Relaxed structures: P21/m Ir4Si5(001) on Fm-3m Cu(100)

3 cells of Ir4Si5(001) on 10 of Cu(100), with [110] along [010]; the film is strained by +4.2% and −4.3% in the plane and +0.5% along its normal. The learned potential PET-MAD placed the film on the substrate, for up to three pairs of terminations. DFT then relaxed up to 6 Å on each side of the interface, with the rest of the substrate held and the rest of the film rigid, and the same atoms of each slab alone.

The interface (70 Cu, 24 Ir and 30 Si atoms), relaxed in r2SCAN+rVV10:
124
Lattice="-5.0479 5.0479 0 -7.5718 -5.0479 0 0 0 38.4" pbc="T T F"
Cu -7.572 -2.525 7.639
Cu -5.048 -2.525 7.639
Cu -10.096 -0.001 7.639
Cu -7.572 -0.001 7.639
Cu -5.048 -0.001 7.639
Cu -2.524 -0.001 7.639
Cu -7.572 2.523 7.639
Cu -5.048 2.523 7.639
Cu -2.524 2.523 7.639
Cu -5.048 5.047 7.639
Cu -6.311 -3.787 9.357
Cu -8.834 -1.263 9.357
Cu -6.31 -1.263 9.357
Cu -3.787 -1.263 9.357
Cu -8.834 1.261 9.357
Cu -6.311 1.261 9.357
Cu -3.787 1.261 9.357
Cu -1.263 1.261 9.357
Cu -6.31 3.785 9.357
Cu -3.787 3.785 9.357
Cu -7.571 -5.047 11.135
Cu -10.095 -2.523 11.135
Cu -7.571 -2.523 11.135
Cu -5.047 -2.523 11.135
Cu -10.095 0.001 11.135
Cu -7.571 0.001 11.135
Cu -5.047 0.001 11.135
Cu -2.523 0.001 11.135
Cu -7.571 2.525 11.135
Cu -5.047 2.525 11.135
Cu -6.31 -3.786 12.889
Cu -8.834 -1.262 12.889
Cu -6.31 -1.262 12.889
Cu -3.786 -1.262 12.889
Cu -8.834 1.262 12.889
Cu -6.31 1.262 12.889
Cu -3.786 1.262 12.889
Cu -1.262 1.262 12.889
Cu -6.31 3.786 12.889
Cu -3.786 3.786 12.889
Cu -7.596 -2.593 14.618
Cu -5.028 -2.502 14.592
Cu -10.157 -0.005 14.613
Cu -7.548 0.032 14.644
Cu -2.575 2.452 14.635
Cu -4.992 0.048 14.664
Cu -2.478 0.005 14.745
Cu -7.514 2.587 14.698
Cu -5.049 2.563 14.706
Cu -0.063 -0.033 14.753
Cu -8.913 -1.358 16.188
Cu -6.266 -1.306 16.245
Cu -8.878 1.32 16.262
Cu -6.352 -3.792 16.395
Cu -3.721 -1.175 16.5
Cu -6.228 1.334 16.488
Cu -3.763 1.31 16.515
Cu -3.79 3.787 16.5
Cu -1.237 1.225 16.725
Cu -6.334 3.752 16.911
Cu -7.657 -0.173 17.657
Cu -5.097 -2.437 17.95
Cu -9.944 0.255 18.243
Cu -9.819 -2.126 18.312
Cu -12.288 -0.06 18.407
Cu -5.352 -0.088 18.42
Cu -7.914 2.089 18.403
Cu -2.865 0.244 18.491
Cu -4.702 2.374 18.523
Cu -7.096 -2.075 19.051
Si -8.675 -3.674 19.531
Si -6.582 3.507 19.462
Si -7.852 0.098 19.843
Si -10.875 -1.021 20.214
Si -4.999 -2.61 20.279
Si -4.3 0.768 20.375
Ir -6.733 -4.043 20.989
Ir -8.748 -1.738 21.078
Ir -6.007 -0.63 21.144
Ir -7.848 2.008 21.144
Ir -2.085 0.035 21.203
Ir -5.074 2.852 21.169
Si -9.598 0.461 22.111
Si -3.867 -1.181 22.218
Si -2.974 2.112 22.191
Si -7.195 -2.073 22.928
Si -6.341 1.327 22.953
Si -5.493 4.672 22.973
Ir -6.274 -4.08 23.809
Ir -9.363 -1.402 23.866
Ir -5.473 -0.727 23.884
Ir -2.633 0.255 23.929
Ir -8.524 1.961 23.897
Ir -4.59 2.635 23.895
Si -8.457 -3.438 24.81
Si -7.638 -0.067 24.825
Si -6.775 3.28 24.832
Si -5.161 -2.587 25.536
Si -11.05 -0.904 25.536
Si -4.32 0.778 25.536
Ir -6.889 -3.902 26.644
Ir -6.047 -0.537 26.644
Ir -5.206 2.829 26.644
Ir -8.811 -1.532 26.701
Ir -2.08 0.151 26.701
Ir -7.969 1.834 26.701
Si -3.867 -1.173 27.266
Si -9.756 0.509 27.266
Si -3.026 2.192 27.266
Si -6.986 -2.102 28.307
Si -6.144 1.263 28.307
Si -5.303 4.629 28.307
Si -9.599 -1.324 29.021
Si -2.869 0.359 29.021
Si -8.758 2.042 29.021
Ir -4.843 -0.936 29.375
Ir -10.732 0.747 29.375
Ir -4.001 2.429 29.375
Ir -7.823 -1.774 30.448
Ir -1.093 -0.091 30.448
Ir -6.982 1.591 30.448
Si -2.976 -1.405 30.865
Si -8.865 0.277 30.865
Si -2.135 1.96 30.865

The strained slab of P21/m Ir4Si5(001) alone (24 Ir and 30 Si atoms), relaxed in r2SCAN+rVV10:
54
Lattice="-5.0479 5.0479 0 -7.5718 -5.0479 0 0 0 25.6" pbc="T T F"
Si -6.674 3.215 6.954
Si -7.771 0.083 7.404
Si -8.656 -3.493 7.461
Si -4.22 0.698 8.007
Si -5.119 -2.568 8.051
Si -11.005 -0.941 8.076
Ir -6.789 -3.964 8.74
Ir -8.822 -1.549 8.684
Ir -5.994 -0.548 8.749
Ir -2.078 -0.125 8.663
Ir -7.942 1.976 8.711
Ir -5.096 2.703 8.719
Si -9.636 0.518 9.825
Si -2.954 2.072 9.796
Si -3.873 -1.183 9.87
Si -7.22 -2.063 10.534
Si -5.528 4.639 10.523
Si -6.387 1.346 10.555
Ir -6.308 -4.103 11.477
Ir -9.392 -1.446 11.487
Ir -5.505 -0.7 11.501
Ir -2.657 0.263 11.502
Ir -8.551 1.986 11.517
Ir -4.618 2.635 11.488
Si -8.477 -3.454 12.428
Si -7.682 -0.072 12.435
Si -6.785 3.291 12.438
Si -5.191 -2.585 13.15
Si -11.08 -0.902 13.15
Si -4.35 0.78 13.15
Ir -6.919 -3.9 14.258
Ir -8.841 -1.529 14.316
Ir -6.077 -0.534 14.258
Ir -2.11 0.153 14.316
Ir -8 1.836 14.316
Ir -5.236 2.831 14.258
Si -3.897 -1.171 14.88
Si -9.786 0.512 14.88
Si -3.056 2.194 14.88
Si -7.016 -2.1 15.921
Si -6.174 1.266 15.921
Si -5.333 4.631 15.921
Si -9.63 -1.321 16.635
Si -2.899 0.361 16.635
Si -8.788 2.044 16.635
Ir -4.873 -0.934 16.989
Ir -10.762 0.749 16.989
Ir -4.031 2.432 16.989
Ir -7.853 -1.772 18.062
Ir -1.123 -0.089 18.062
Ir -7.012 1.594 18.062
Si -3.006 -1.403 18.479
Si -8.896 0.28 18.479
Si -2.165 1.962 18.479

The interface (70 Cu, 24 Ir and 30 Si atoms), relaxed in r2SCAN+rVV10:
124
Lattice="-5.0479 5.0479 0 -7.5718 -5.0479 0 0 0 38.4" pbc="T T F"
Cu -7.572 -2.525 7.483
Cu -5.048 -2.525 7.483
Cu -10.096 -0.001 7.483
Cu -7.572 -0.001 7.483
Cu -5.048 -0.001 7.483
Cu -2.524 -0.001 7.483
Cu -7.572 2.523 7.483
Cu -5.048 2.523 7.483
Cu -2.524 2.523 7.483
Cu -5.048 5.047 7.483
Cu -6.311 -3.787 9.201
Cu -8.834 -1.263 9.201
Cu -6.31 -1.263 9.201
Cu -3.787 -1.263 9.201
Cu -8.834 1.261 9.201
Cu -6.311 1.261 9.201
Cu -3.787 1.261 9.201
Cu -1.263 1.261 9.201
Cu -6.31 3.785 9.201
Cu -3.787 3.785 9.201
Cu -7.571 -5.047 10.979
Cu -10.095 -2.523 10.979
Cu -7.571 -2.523 10.979
Cu -5.047 -2.523 10.979
Cu -10.095 0.001 10.979
Cu -7.571 0.001 10.979
Cu -5.047 0.001 10.979
Cu -2.523 0.001 10.979
Cu -7.571 2.525 10.979
Cu -5.047 2.525 10.979
Cu -6.31 -3.786 12.733
Cu -8.834 -1.262 12.733
Cu -6.31 -1.262 12.733
Cu -3.786 -1.262 12.733
Cu -8.834 1.262 12.733
Cu -6.31 1.262 12.733
Cu -3.786 1.262 12.733
Cu -1.262 1.262 12.733
Cu -6.31 3.786 12.733
Cu -3.786 3.786 12.733
Cu -10.078 -2.506 14.507
Cu -7.591 -2.525 14.496
Cu -5.066 -2.526 14.526
Cu -10.107 0 14.55
Cu -7.592 -0.018 14.473
Cu -5.04 -0.013 14.488
Cu -2.497 0.005 14.494
Cu -0.009 0.009 14.502
Cu -7.564 2.525 14.475
Cu -5.042 2.522 14.485
Cu -3.742 -1.273 16.237
Cu -8.787 1.246 16.23
Cu -6.324 1.242 16.204
Cu -3.738 1.273 16.203
Cu -6.422 -3.74 16.294
Cu -8.787 -1.327 16.339
Cu -6.375 -1.232 16.267
Cu -6.296 3.798 16.279
Cu -3.837 3.788 16.265
Cu -8.809 -3.798 16.369
Cu -10.099 0.058 17.795
Cu -4.994 0.065 17.837
Cu -5.132 -2.46 17.904
Cu -7.52 2.42 17.979
Cu -5.123 2.498 17.981
Cu -2.573 2.463 18.045
Cu -2.455 -0.079 18.093
Cu -5.047 5.018 18.303
Cu -7.441 -0.117 18.378
Cu -7.604 -2.59 18.564
Si -9.514 -0.945 19.678
Si -3.749 0.982 19.753
Si -8.892 2.313 19.765
Ir -5.218 -0.844 20.148
Ir -10.866 1.086 20.107
Ir -4.122 3.263 20.156
Ir -1.539 0.394 20.712
Ir -7.813 -1.463 21.198
Ir -7.06 1.941 21.186
Si -9.935 -2.642 21.529
Si -3.225 -1.022 21.476
Si -9.014 0.61 21.615
Si -6.463 -3.705 22.312
Si -5.692 -0.304 22.358
Si -4.811 3.118 22.352
Si -1.931 0.439 23.089
Si -8.785 -1.257 23.335
Si -7.953 2.198 23.316
Ir -3.768 -0.774 23.856
Ir -12.448 -0.154 23.95
Ir -9.686 0.803 23.918
Ir -5.766 1.527 23.933
Ir -2.962 2.398 23.883
Ir -6.587 -1.9 23.952
Si -8.321 -3.174 25.066
Si -7.48 0.192 25.066
Si -6.639 3.557 25.066
Si -5.054 -2.321 25.777
Si -10.943 -0.639 25.777
Si -4.213 1.044 25.777
Ir -7.236 -1.673 26.699
Ir -3.307 -0.988 26.685
Ir -0.505 0.009 26.699
Ir -9.196 0.695 26.685
Ir -6.395 1.692 26.699
Ir -2.465 2.378 26.685
Si -6.327 -3.713 27.656
Si -5.486 -0.348 27.656
Si -4.644 3.017 27.656
Si -8.908 -1.183 28.377
Si -2.177 0.499 28.377
Si -8.066 2.182 28.377
Ir -6.705 -1.789 29.454
Ir -3.905 -0.833 29.479
Ir -9.794 0.85 29.479
Ir -5.863 1.576 29.454
Ir -3.063 2.533 29.479
Ir -5.022 4.941 29.454
Si -8.449 -3.127 30.133
Si -7.608 0.238 30.133
Si -6.767 3.603 30.133
Si -5.004 -2.344 30.989
Si -10.893 -0.661 30.989
Si -4.162 1.022 30.989

The strained slab of P21/m Ir4Si5(001) alone (24 Ir and 30 Si atoms), relaxed in r2SCAN+rVV10:
54
Lattice="-5.0479 5.0479 0 -7.5718 -5.0479 0 0 0 25.6" pbc="T T F"
Si -9.559 -0.942 7.133
Si -8.739 2.318 7.131
Si -3.224 0.761 7.288
Ir -4.907 -0.804 7.617
Ir -10.674 1.089 7.593
Ir -3.94 2.948 7.589
Ir -7.768 -1.449 8.681
Ir -1.211 0.265 8.656
Ir -6.962 1.905 8.711
Si -9.796 -2.695 9.027
Si -3.093 -1.1 9.037
Si -8.943 0.61 9.053
Si -6.522 -3.684 9.722
Si -4.836 3.088 9.745
Si -5.672 -0.31 9.775
Si -8.763 -1.228 10.792
Si -2.071 0.471 10.79
Si -7.933 2.137 10.812
Ir -9.71 0.801 11.346
Ir -2.987 2.512 11.343
Ir -6.601 -1.894 11.417
Ir -3.831 -0.882 11.351
Ir -5.75 1.508 11.415
Ir -4.927 4.883 11.409
Si -8.326 -3.179 12.536
Si -7.484 0.187 12.536
Si -6.643 3.552 12.536
Si -5.058 -2.326 13.247
Si -10.947 -0.644 13.247
Si -4.217 1.039 13.247
Ir -7.24 -1.678 14.169
Ir -3.311 -0.993 14.155
Ir -0.51 0.004 14.169
Ir -9.2 0.69 14.155
Ir -6.399 1.687 14.169
Ir -2.47 2.373 14.155
Si -6.332 -3.718 15.126
Si -5.49 -0.353 15.126
Si -4.649 3.012 15.126
Si -8.912 -1.188 15.847
Si -2.182 0.494 15.847
Si -8.071 2.177 15.847
Ir -6.709 -1.794 16.924
Ir -3.909 -0.838 16.949
Ir -9.798 0.845 16.949
Ir -5.868 1.571 16.924
Ir -3.068 2.528 16.949
Ir -5.026 4.936 16.924
Si -8.454 -3.132 17.604
Si -7.612 0.233 17.604
Si -6.771 3.598 17.604
Si -5.008 -2.349 18.459
Si -10.897 -0.666 18.459
Si -4.167 1.017 18.459

The interface (70 Cu, 24 Ir and 30 Si atoms), relaxed in r2SCAN+rVV10:
124
Lattice="-5.0479 5.0479 0 -7.5718 -5.0479 0 0 0 38.4" pbc="T T F"
Cu -7.572 -2.525 7.695
Cu -5.048 -2.525 7.695
Cu -10.096 -0.001 7.695
Cu -7.572 -0.001 7.695
Cu -5.048 -0.001 7.695
Cu -2.524 -0.001 7.695
Cu -7.572 2.523 7.695
Cu -5.048 2.523 7.695
Cu -2.524 2.523 7.695
Cu -5.048 5.047 7.695
Cu -6.311 -3.787 9.413
Cu -8.834 -1.263 9.413
Cu -6.31 -1.263 9.413
Cu -3.787 -1.263 9.413
Cu -8.834 1.261 9.413
Cu -6.311 1.261 9.413
Cu -3.787 1.261 9.413
Cu -1.263 1.261 9.413
Cu -6.31 3.785 9.413
Cu -3.787 3.785 9.413
Cu -7.571 -5.047 11.191
Cu -10.095 -2.523 11.191
Cu -7.571 -2.523 11.191
Cu -5.047 -2.523 11.191
Cu -10.095 0.001 11.191
Cu -7.571 0.001 11.191
Cu -5.047 0.001 11.191
Cu -2.523 0.001 11.191
Cu -7.571 2.525 11.191
Cu -5.047 2.525 11.191
Cu -6.31 -3.786 12.945
Cu -8.834 -1.262 12.945
Cu -6.31 -1.262 12.945
Cu -3.786 -1.262 12.945
Cu -8.834 1.262 12.945
Cu -6.31 1.262 12.945
Cu -3.786 1.262 12.945
Cu -1.262 1.262 12.945
Cu -6.31 3.786 12.945
Cu -3.786 3.786 12.945
Cu -7.526 -5.011 14.681
Cu -5.082 -2.55 14.689
Cu -10.06 -2.523 14.742
Cu -7.564 -2.519 14.729
Cu -10.087 -0.029 14.72
Cu -7.564 -0.028 14.726
Cu -5.067 0.001 14.663
Cu -2.523 0.022 14.721
Cu -7.566 2.517 14.732
Cu -5.025 2.526 14.667
Cu -3.907 -1.247 16.355
Cu -8.877 1.222 16.43
Cu -6.221 1.19 16.435
Cu -6.186 3.835 16.358
Cu -8.769 -3.777 16.512
Cu -6.294 -3.788 16.543
Cu -11.341 -1.273 16.506
Cu -3.828 1.321 16.471
Cu -8.775 -1.276 16.573
Cu -6.318 -1.327 16.592
Cu -7.477 2.583 17.798
Cu -2.641 -0.072 17.997
Cu -10.045 -2.572 18.216
Cu -10.171 -0.025 18.262
Cu -7.528 0.122 18.259
Cu -5.107 4.972 18.324
Cu -4.836 -2.504 18.439
Cu -5.119 0.011 18.392
Cu -7.368 -2.676 18.525
Cu -5.098 2.542 18.635
Ir -8.698 -1.129 20.148
Si -3.748 -0.744 20.125
Ir -1.738 0.756 20.142
Ir -7.622 2.061 20.132
Si -9.878 1.035 20.282
Si -3.325 2.76 20.306
Si -5.839 3.581 20.897
Si -6.633 0.072 21.012
Si -7.466 -3.115 21.056
Si -3.828 -2.468 22.039
Si -3.073 0.918 22.047
Si -9.854 -0.74 22.124
Ir -4.835 -0.461 22.512
Ir -5.697 -3.692 22.57
Ir -4.061 2.957 22.606
Ir -7.641 -1.378 22.784
Ir -0.893 0.278 22.779
Ir -6.748 1.947 22.783
Si -9.363 -2.737 23.795
Si -2.597 -1.056 23.804
Si -8.492 0.657 23.816
Si -6.05 -1.86 24.536
Si -11.94 -0.187 24.527
Si -5.199 1.488 24.539
Ir -4.302 -0.537 25.439
Ir -10.192 1.145 25.439
Ir -3.461 2.828 25.439
Ir -8.225 -1.22 25.485
Ir -1.494 0.463 25.485
Ir -7.384 2.146 25.485
Si -7.318 -3.26 26.403
Si -6.476 0.106 26.403
Si -5.635 3.471 26.403
Si -4.053 -2.395 27.13
Si -9.942 -0.712 27.13
Si -3.211 0.97 27.13
Ir -5.774 -3.715 28.184
Ir -4.933 -0.349 28.184
Ir -4.092 3.016 28.184
Ir -7.67 -1.356 28.267
Ir -0.94 0.327 28.267
Ir -6.829 2.01 28.267
Si -9.443 -2.684 28.816
Si -2.713 -1.002 28.816
Si -8.602 0.681 28.816
Si -5.932 -1.895 29.976
Si -11.822 -0.212 29.976
Si -5.091 1.471 29.976
Si -8.49 -1.141 30.698
Si -1.759 0.542 30.698
Si -7.649 2.224 30.698
Ir -3.774 -0.741 30.761
Ir -9.663 0.942 30.761
Ir -2.933 2.625 30.761

The strained slab of P21/m Ir4Si5(001) alone (24 Ir and 30 Si atoms), relaxed in r2SCAN+rVV10:
54
Lattice="-5.0479 5.0479 0 -7.5718 -5.0479 0 0 0 24" pbc="T T F"
Ir -8.657 -0.745 6.687
Si -4.071 -0.679 6.724
Ir -1.912 0.419 6.706
Ir -7.835 2.275 6.716
Si -10.055 1.18 6.774
Si -2.696 2.625 6.756
Si -7.435 -3.178 7.432
Si -6.495 0.22 7.394
Si -5.857 3.466 7.621
Si -3.901 -2.437 8.646
Si -9.809 -0.69 8.607
Si -3.03 0.874 8.609
Ir -3.966 2.931 9.031
Ir -5.713 -3.727 9.207
Ir -4.839 -0.384 9.162
Ir -7.6 -1.374 9.281
Ir -0.832 0.296 9.317
Ir -6.745 1.885 9.322
Si -9.309 -2.712 10.309
Si -2.559 -1.067 10.332
Si -8.514 0.63 10.338
Si -6.034 -1.867 11.054
Si -11.912 -0.196 11.072
Si -5.176 1.486 11.07
Ir -8.196 -1.229 12.029
Ir -4.274 -0.546 11.983
Ir -1.466 0.454 12.029
Ir -10.163 1.136 11.983
Ir -7.355 2.137 12.029
Ir -3.433 2.819 11.983
Si -7.289 -3.269 12.947
Si -6.448 0.097 12.947
Si -5.606 3.462 12.947
Si -4.024 -2.404 13.674
Si -9.913 -0.721 13.674
Si -3.183 0.961 13.674
Ir -5.746 -3.724 14.728
Ir -4.904 -0.358 14.728
Ir -4.063 3.007 14.728
Ir -7.642 -1.365 14.81
Ir -0.911 0.318 14.81
Ir -6.801 2.001 14.81
Si -9.415 -2.693 15.359
Si -2.684 -1.011 15.359
Si -8.573 0.672 15.359
Si -5.904 -1.904 16.52
Si -11.793 -0.221 16.52
Si -5.063 1.462 16.52
Si -8.461 -1.15 17.242
Si -1.731 0.533 17.242
Si -7.62 2.215 17.242
Ir -3.745 -0.75 17.304
Ir -9.634 0.933 17.304
Ir -2.904 2.616 17.304
